Relaxed crystal structures

K3LiNiCl6 (R-3m), relaxed in r2SCAN+U+rVV10:
{"group": "R-3m", "cell": {"a": 12.601, "c": 6.195}, "sites": [["K", "9d", 0.5, 0, 0.5], ["Li", "3b", 0, 0, 0.5], ["Ni", "3a", 0, 0, 0], ["Cl", "18h", 0.0892, 0.9108, 0.2375]]}

KNiCl3 (Pm-3m), relaxed in r2SCAN+U+rVV10:
{"group": "Pm-3m", "cell": {"a": 4.795}, "sites": [["K", "1b", 0.5, 0.5, 0.5], ["Ni", "1a", 0, 0, 0], ["Cl", "3d", 0.5, 0, 0]]}

KNiF3 (Pm-3m), relaxed in r2SCAN+U+rVV10:
{"group": "Pm-3m", "cell": {"a": 3.997}, "sites": [["K", "1b", 0.5, 0.5, 0.5], ["Ni", "1a", 0, 0, 0], ["F", "3d", 0.5, 0, 0]]}

TlNiCl3 (P63/mmc), relaxed in r2SCAN+U+rVV10:
{"group": "P6_3/mmc", "cell": {"a": 6.794, "c": 5.816}, "sites": [["Tl", "2d", "1/3", "2/3", 0.75], ["Ni", "2a", 0, 0, 0], ["Cl", "6h", 0.1622, 0.3244, 0.25]]}

KNiBrCl2 (P4/mmm), relaxed in r2SCAN+U+rVV10:
{"group": "P4/mmm", "cell": {"a": 4.798, "c": 5.105}, "sites": [["K", "1d", 0.5, 0.5, 0.5], ["Ni", "1a", 0, 0, 0], ["Cl", "2f", 0, 0.5, 0], ["Br", "1b", 0, 0, 0.5]]}

NiW2Cl8 (C2/m), relaxed in r2SCAN+U+rVV10:
{"group": "C2/m", "cell": {"a": 12.374, "b": 7.084, "c": 5.743, "beta": 90.86}, "sites": [["Ni", "2a", 0, 0, 0], ["W", "4e", 0.25, 0.25, 0], ["Cl", "4i", 0.165, 0, 0.7514], ["Cl", "4i", 0.3317, 0, 0.2457], ["Cl", "8j", 0.0856, 0.2377, 0.2307]]}

K2NiPdCl6 (Fm-3m), relaxed in r2SCAN+U+rVV10:
{"group": "Fm-3m", "cell": {"a": 9.722}, "sites": [["K", "8c", 0.25, 0.25, 0.25], ["Ni", "4a", 0, 0, 0], ["Pd", "4b", 0.5, 0.5, 0.5], ["Cl", "24e", 0.2448, 0, 0]]}

TlNiBrCl2 (I4/mcm), relaxed in r2SCAN+U+rVV10:
{"group": "I4/mcm", "cell": {"a": 6.712, "c": 10.39}, "sites": [["Tl", "4b", 0, 0.5, 0.25], ["Ni", "4c", 0, 0, 0], ["Br", "4a", 0, 0, 0.25], ["Cl", "8h", 0.2094, 0.7094, 0]]}
